Relaxed point defects in Ga7Te10 (R32)

Each is one defect in a periodic cell, named by the atoms that it adds and removes. Nearby atoms may have rearranged, and its site needn't be the most stable one. Unless it was free, the lattice is the bulk crystal's, which may come from another functional.

Ta in place of one Te atom (Ga28TaTe39, charge -1), loosely relaxed in r2SCAN+rVV10:
68
Lattice="-7.1944 -12.461 0 -14.3887 0 0 0 -8.3073 -11.9242" pbc="T T T"
Te -14.447 -16.503 -11.824
Te -10.854 -17.875 -10.85
Te -17.475 -19.014 -10.78
Ga -12.207 -15.572 -10.796
Ga -16.395 -15.108 -10.776
Te -15.161 -12.769 -10.808
Ga -14.324 -8.313 -10.714
Ga -10.461 -9.138 -10.601
Ga -8.469 -16.721 -10.475
Ga -2.999 -11.374 -10.486
Ga -14.527 -18.767 -10.391
Te -2.362 -8.932 -9.689
Te -21 -18.396 -9.606
Te -12.68 -10.104 -9.58
Te -8.152 -9.838 -9.535
Te -8.434 -14.628 -8.982
Te -4.771 -12.421 -8.971
Te -16.794 -15.934 -8.281
Te -12.597 -14.827 -8.257
Te -6.468 -6.393 -7.939
Ga -8.403 -8.149 -7.524
Ga -10.214 -15.647 -7.443
Ga -17.387 -13.497 -7.441
Ga -14.436 -16.428 -7.155
Ga -16.318 -9.78 -7.174
Ga -12.187 -9.298 -7.079
Te -10.795 -7.039 -7.137
Ga -14.648 -5.952 -7.073
Te -2.895 -5.826 -7.069
Te -15.166 -12.122 -6.993
Te -11.346 -11.523 -6.07
Te -20.339 -16.615 -6.011
Te -7.235 -12.465 -6.013
Te -4.107 -9.336 -5.859
Te -14.407 -8.367 -5.937
Te -18.139 -13.891 -4.964
Te -10.127 -14.95 -4.87
Ga -7.471 -14.861 -4.856
Ga -5 -11.574 -4.866
Te -7.925 -8.748 -4.947
Ga -9.145 -11.076 -4.807
Ga -7.237 -4.078 -4.733
Ga -10.149 -7.296 -4.566
Ga -3.059 -5.133 -4.501
Ga -15.904 -12.362 -4.291
Te -5.478 -5.883 -3.765
Te -13.917 -14.242 -3.671
Te -9.581 -4.866 -3.714
Te -11.909 -8.355 -3.035
Te -15.638 -6.122 -2.977
Te -9.395 -11.835 -2.256
Te -19.505 -10.763 -2.348
Te -13.777 -2.397 -2.333
Ga -16.853 -11.423 -2.066
Ga -10.148 -9.412 -1.498
Ga -15.673 -4.031 -1.476
Te -13.198 -11.492 -1.434
Ga -6.936 -12.418 -1.263
Ga -9.176 -5.679 -1.216
Ga -4.986 -5.21 -1.217
Te -10.201 -1.675 -1.166
Te -7.914 -8.022 -1.148
Te -3.687 -2.881 -1.142
Ga -7.352 -2.033 -1.096
Ta -15.244 -12.217 -0.135
Te -18.59 -7.385 -0.083
Te -11.405 -5.112 -0.038
Te -7.203 -4.403 -0.013

Ta in place of one Te atom (Ga28TaTe39, charge +1, atomic moments summing to 1.3 μB), loosely relaxed in r2SCAN+rVV10:
68
Lattice="-7.1944 -12.461 0 -14.3887 0 0 0 -8.3073 -11.9242" pbc="T T T"
Te -18.613 -15.707 -11.859
Te -14.339 -16.48 -11.826
Te -17.458 -19.105 -10.86
Te -10.867 -17.853 -10.897
Ga -12.145 -15.511 -10.769
Te -15.132 -12.827 -10.768
Ga -13.982 -18.892 -10.659
Ga -16.352 -15.183 -10.724
Ga -14.448 -8.277 -10.689
Ga -8.435 -16.7 -10.471
Ga -10.526 -9.307 -10.529
Ga -2.962 -11.422 -10.419
Te -20.99 -18.391 -9.612
Te -12.785 -10.093 -9.573
Te -2.414 -8.962 -9.6
Te -8.177 -9.91 -9.486
Te -8.417 -14.608 -8.997
Te -4.717 -12.465 -8.873
Te -16.714 -15.949 -8.197
Te -12.536 -14.824 -8.225
Te -6.372 -6.439 -8.031
Ga -8.332 -8.125 -7.553
Ga -10.155 -15.642 -7.424
Ga -17.288 -13.5 -7.373
Ga -14.314 -16.508 -7.177
Te -10.743 -7.04 -7.184
Ga -16.286 -9.731 -7.082
Ga -12.15 -9.285 -7.091
Ga -14.585 -5.9 -7.061
Te -2.829 -5.82 -7.054
Te -15.057 -12.074 -6.971
Te -11.227 -11.539 -6.24
Te -7.165 -12.495 -6.003
Te -14.339 -8.318 -5.934
Te -13.042 -4.173 -5.93
Te -4.037 -9.268 -5.722
Te -7.89 -8.726 -4.963
Ga -4.968 -11.52 -4.889
Ga -9.109 -11.067 -4.855
Te -10.038 -14.964 -4.85
Ga -7.401 -14.893 -4.827
Te -17.935 -13.753 -4.791
Ga -7.124 -4.215 -4.747
Ga -10.1 -7.282 -4.585
Ga -2.981 -5.149 -4.478
Ga -15.531 -12.646 -4.388
Te -13.591 -14.325 -3.803
Te -5.378 -5.95 -3.717
Te -9.515 -4.843 -3.739
Te -11.917 -8.295 -3.077
Te -15.613 -6.175 -2.923
Te -15.383 -10.826 -2.481
Te -5.564 -10.687 -2.411
Te -9.62 -11.805 -2.327
Te -13.794 -2.365 -2.28
Ga -17.727 -11.56 -1.463
Ga -10.159 -9.341 -1.538
Ga -15.619 -4.085 -1.442
Ga -7.246 -12.454 -1.244
Ga -9.141 -5.608 -1.214
Ga -4.953 -5.254 -1.172
Ga -6.956 -1.879 -1.199
Te -7.927 -7.967 -1.138
Te -3.638 -2.933 -1.075
Te -10.198 -1.714 -1.118
Te -11.386 -5.067 -0.065
Te -7.155 -4.295 -0.079
Ta -15.311 -12.374 0.001

Ta in place of one Te atom (Ga28TaTe39, atomic moments summing to 0.6 μB), loosely relaxed in r2SCAN+rVV10:
68
Lattice="-7.1944 -12.461 0 -14.3887 0 0 0 -8.3073 -11.9242" pbc="T T T"
Te -14.426 -16.452 -11.835
Te -17.545 -18.981 -11.003
Te -10.824 -17.859 -10.876
Ga -12.169 -15.558 -10.799
Ga -16.396 -15.072 -10.781
Te -15.16 -12.742 -10.798
Ga -14.346 -8.3 -10.714
Ga -10.514 -9.127 -10.642
Ga -8.437 -16.702 -10.492
Ga -3.009 -11.355 -10.495
Ga -14.459 -18.703 -10.414
Te -2.375 -8.922 -9.679
Te -20.982 -18.386 -9.622
Te -12.682 -10.092 -9.593
Te -8.198 -9.859 -9.528
Te -8.401 -14.627 -8.976
Te -4.777 -12.401 -8.972
Te -16.776 -15.937 -8.297
Te -12.567 -14.787 -8.277
Te -6.439 -6.38 -7.936
Ga -10.199 -15.636 -7.455
Ga -17.394 -13.499 -7.466
Ga -8.382 -8.131 -7.533
Ga -14.399 -16.39 -7.181
Ga -16.318 -9.743 -7.162
Te -10.786 -7.025 -7.177
Ga -12.179 -9.282 -7.081
Ga -14.635 -5.949 -7.097
Te -2.876 -5.817 -7.077
Te -15.183 -12.113 -6.916
Te -11.356 -11.509 -6.07
Te -7.253 -12.47 -6.044
Te -13.145 -4.177 -5.976
Te -14.395 -8.351 -5.935
Te -4.086 -9.327 -5.818
Te -18.149 -13.901 -4.981
Te -7.914 -8.741 -4.96
Te -10.128 -14.943 -4.882
Ga -7.476 -14.861 -4.863
Ga -5.028 -11.575 -4.904
Ga -9.145 -11.068 -4.821
Ga -7.225 -4.052 -4.751
Ga -10.12 -7.279 -4.587
Ga -3.052 -5.126 -4.506
Ga -15.925 -12.499 -4.3
Te -5.479 -5.856 -3.775
Te -9.56 -4.85 -3.726
Te -13.908 -14.211 -3.625
Te -11.897 -8.33 -3.06
Te -15.656 -6.132 -2.963
Te -19.54 -10.793 -2.382
Te -9.405 -11.817 -2.274
Te -13.791 -2.401 -2.338
Ga -16.945 -11.637 -2.117
Ga -10.125 -9.382 -1.525
Ga -15.679 -4.031 -1.476
Ga -6.967 -12.434 -1.263
Te -13.208 -11.531 -1.227
Te -7.886 -8.013 -1.169
Ga -9.152 -5.676 -1.222
Ga -4.978 -5.172 -1.238
Te -3.68 -2.852 -1.153
Te -10.26 -1.763 -1.18
Ga -7.448 -2.037 -1.072
Te -4.218 -7.333 -0.059
Te -11.391 -5.11 -0.064
Ta -15.325 -12.247 -0.002
Te -7.188 -4.394 -0.005

Ta in place of one Te atom (Ga28TaTe39, charge -2, atomic moments summing to 0.6 μB), loosely relaxed in r2SCAN+rVV10:
68
Lattice="-7.1944 -12.461 0 -14.3887 0 0 0 -8.3073 -11.9242" pbc="T T T"
Te -4.264 -15.627 -11.913
Te -5.885 -8.363 -11.908
Te -17.287 -19.131 -10.896
Ga -14.639 -19.013 -10.854
Te -10.856 -17.969 -10.799
Ga -16.37 -15.198 -10.789
Te -15.111 -12.856 -10.833
Ga -12.194 -15.671 -10.733
Ga -14.366 -8.155 -10.654
Ga -2.868 -11.315 -10.508
Ga -10.273 -9.317 -10.517
Ga -8.58 -16.619 -10.279
Te -12.674 -9.987 -9.756
Te -2.332 -8.896 -9.62
Te -21.044 -18.254 -9.493
Te -4.652 -12.372 -8.983
Te -8.534 -10.357 -8.932
Te -8.717 -14.513 -8.82
Te -16.822 -15.944 -8.253
Te -6.614 -6.574 -8.325
Te -12.696 -14.931 -8.246
Ga -17.181 -13.424 -7.522
Ga -8.533 -8.209 -7.516
Ga -14.43 -16.652 -7.259
Te -14.926 -11.979 -7.145
Ga -16.256 -9.65 -7.06
Te -10.857 -7.025 -7.114
Ga -14.821 -5.752 -6.961
Ga -12.213 -9.56 -6.937
Te -3.03 -5.569 -6.926
Ga -10.334 -15.249 -6.741
Te -10.885 -12.219 -6.074
Te -6.939 -12.592 -5.964
Te -4.141 -9.275 -5.902
Te -14.431 -8.164 -5.935
Te -20.572 -16.463 -5.766
Ga -8.82 -11.102 -4.96
Te -17.739 -13.726 -4.919
Te -7.885 -8.657 -4.941
Ga -4.839 -11.517 -4.839
Ga -7.212 -4.359 -4.787
Ga -7.992 -14.823 -4.626
Ga -15.407 -12.489 -4.58
Ga -10.176 -7.328 -4.58
Ga -3.223 -4.481 -4.381
Ta -10.623 -14.24 -4.171
Te -13.583 -14.386 -3.781
Te -5.438 -5.988 -3.715
Te -9.606 -4.879 -3.683
Te -11.925 -8.571 -3.147
Te -15.884 -6.076 -3.071
Te -15.471 -10.48 -2.989
Te -9.436 -11.975 -2.499
Te -5.366 -10.786 -2.324
Te -13.643 -2.385 -2.262
Ga -17.335 -11.52 -1.546
Ga -10.211 -9.478 -1.464
Ga -15.472 -4.127 -1.521
Ga -4.99 -5.178 -1.256
Te -3.516 -2.914 -1.332
Ga -7.099 -12.532 -1.189
Ga -9.134 -5.665 -1.176
Ga -7.331 -1.827 -1.193
Te -9.987 -1.696 -1.194
Te -7.972 -8.045 -1.022
Te -11.471 -5.257 -0.142
Te -14.403 -8.287 -0.029
Te -7.172 -4.23 -0.026

Ta in place of one Te atom (Ga28TaTe39, charge +3), loosely relaxed in r2SCAN+rVV10:
68
Lattice="-7.1944 -12.461 0 -14.3887 0 0 0 -8.3073 -11.9242" pbc="T T T"
Te -14.232 -16.634 -11.921
Te -11.369 -13.514 -11.909
Te -5.844 -8.376 -11.89
Te -17.248 -19.147 -10.89
Ga -16.172 -15.172 -10.897
Ga -14.602 -19.041 -10.82
Te -15.065 -12.77 -10.844
Te -10.796 -17.971 -10.729
Ga -12.094 -15.653 -10.644
Ga -14.371 -8.196 -10.574
Ga -2.905 -11.332 -10.483
Ga -10.139 -9.32 -10.508
Ga -8.526 -16.64 -10.285
Te -12.595 -10.064 -9.701
Te -2.382 -8.904 -9.635
Te -20.998 -18.28 -9.407
Te -4.712 -12.492 -9.094
Te -8.548 -10.468 -8.861
Te -8.43 -14.574 -8.737
Te -16.852 -15.959 -8.457
Te -6.595 -6.593 -8.287
Te -12.66 -14.865 -8.186
Ga -17.271 -13.505 -7.562
Ga -8.409 -8.318 -7.473
Ga -12.444 -8.947 -7.374
Ga -14.476 -16.63 -7.33
Te -15.028 -12.079 -7.191
Ga -16.423 -9.826 -7.139
Te -10.749 -7.02 -7.055
Ga -0.581 -5.885 -7.016
Te -3.133 -5.473 -6.924
Ga -10.22 -15.089 -6.816
Te -7.065 -12.654 -5.951
Te -4.273 -9.365 -5.983
Te -14.531 -8.354 -5.954
Te -11.333 -11.782 -5.706
Te -13.871 -4.485 -5.075
Te -17.834 -13.812 -4.963
Ga -8.887 -11.142 -4.867
Te -7.867 -8.74 -4.873
Ga -7.345 -4.291 -4.858
Ga -4.905 -11.582 -4.815
Ga -15.516 -12.51 -4.611
Ga -10.118 -7.376 -4.467
Ga -3.426 -4.301 -4.457
Ga -8.119 -14.691 -4.442
Ta -10.742 -13.998 -4.224
Te -5.521 -5.91 -3.851
Te -13.646 -14.386 -3.782
Te -9.645 -4.907 -3.639
Te -15.814 -5.903 -3.176
Te -11.933 -8.564 -3.095
Te -15.478 -10.528 -3.002
Te -9.422 -11.989 -2.394
Te -5.333 -10.786 -2.303
Te -13.616 -2.331 -2.247
Ga -17.313 -11.569 -1.532
Ga -15.48 -3.95 -1.451
Ga -10.217 -9.398 -1.391
Ga -5.024 -5.093 -1.408
Te -3.523 -2.836 -1.393
Te -9.972 -1.75 -1.161
Ga -7.034 -12.491 -1.126
Ga -9.11 -5.697 -1.141
Ga -7.317 -1.843 -1.098
Te -7.916 -8.069 -1.005
Te -17.842 -7.169 -0.974
Te -7.102 -4.292 -0.013

Ta in place of one Te atom (Ga28TaTe39, charge +2, atomic moments summing to 0.7 μB), loosely relaxed in r2SCAN+rVV10:
68
Lattice="-7.1944 -12.461 0 -14.3887 0 0 0 -8.3073 -11.9242" pbc="T T T"
Te -11.374 -13.522 -11.922
Te -5.841 -8.397 -11.892
Te -17.243 -19.147 -10.9
Ga -16.169 -15.183 -10.895
Ga -14.595 -19.051 -10.844
Te -15.056 -12.785 -10.835
Te -10.799 -17.982 -10.737
Ga -12.103 -15.667 -10.668
Ga -14.366 -8.181 -10.575
Ga -2.9 -11.338 -10.507
Ga -10.13 -9.32 -10.508
Ga -8.554 -16.618 -10.26
Te -12.59 -10.053 -9.7
Te -2.374 -8.911 -9.638
Te -21.015 -18.264 -9.397
Te -4.709 -12.472 -9.093
Te -8.525 -10.454 -8.867
Te -8.491 -14.574 -8.688
Te -16.873 -15.957 -8.455
Te -6.592 -6.581 -8.312
Te -12.692 -14.875 -8.224
Ga -17.275 -13.493 -7.564
Ga -8.396 -8.303 -7.475
Ga -14.485 -16.631 -7.342
Ga -12.423 -8.995 -7.342
Te -15.029 -12.076 -7.194
Ga -16.411 -9.817 -7.139
Te -10.75 -7.039 -7.051
Ga -0.593 -5.874 -7.001
Te -3.145 -5.506 -6.906
Ga -10.308 -15.064 -6.737
Te -7.047 -12.629 -5.955
Te -4.242 -9.34 -5.958
Te -14.517 -8.354 -5.952
Te -11.271 -11.818 -5.763
Te -13.871 -4.478 -5.059
Te -17.845 -13.805 -4.967
Ga -8.911 -11.088 -4.938
Te -7.829 -8.7 -4.885
Ga -7.347 -4.303 -4.867
Ga -4.905 -11.568 -4.823
Ga -15.512 -12.531 -4.614
Ga -8.134 -14.654 -4.454
Ga -10.1 -7.38 -4.463
Ga -3.406 -4.33 -4.436
Ta -10.752 -14.048 -4.133
Te -13.674 -14.397 -3.802
Te -5.53 -5.918 -3.831
Te -9.647 -4.901 -3.645
Te -15.788 -5.922 -3.158
Te -11.917 -8.551 -3.086
Te -15.47 -10.544 -3.003
Te -9.398 -11.951 -2.43
Te -5.335 -10.786 -2.304
Te -13.613 -2.32 -2.228
Ga -17.317 -11.57 -1.542
Ga -10.198 -9.429 -1.4
Ga -5.031 -5.096 -1.393
Ga -15.467 -3.955 -1.445
Te -3.516 -2.855 -1.378
Ga -7.305 -1.848 -1.152
Te -9.966 -1.748 -1.159
Ga -7.056 -12.476 -1.128
Ga -9.11 -5.693 -1.146
Te -7.919 -8.058 -0.985
Te -17.849 -7.176 -0.959
Te -14.239 -8.336 -0.027
Te -7.114 -4.286 -0.008
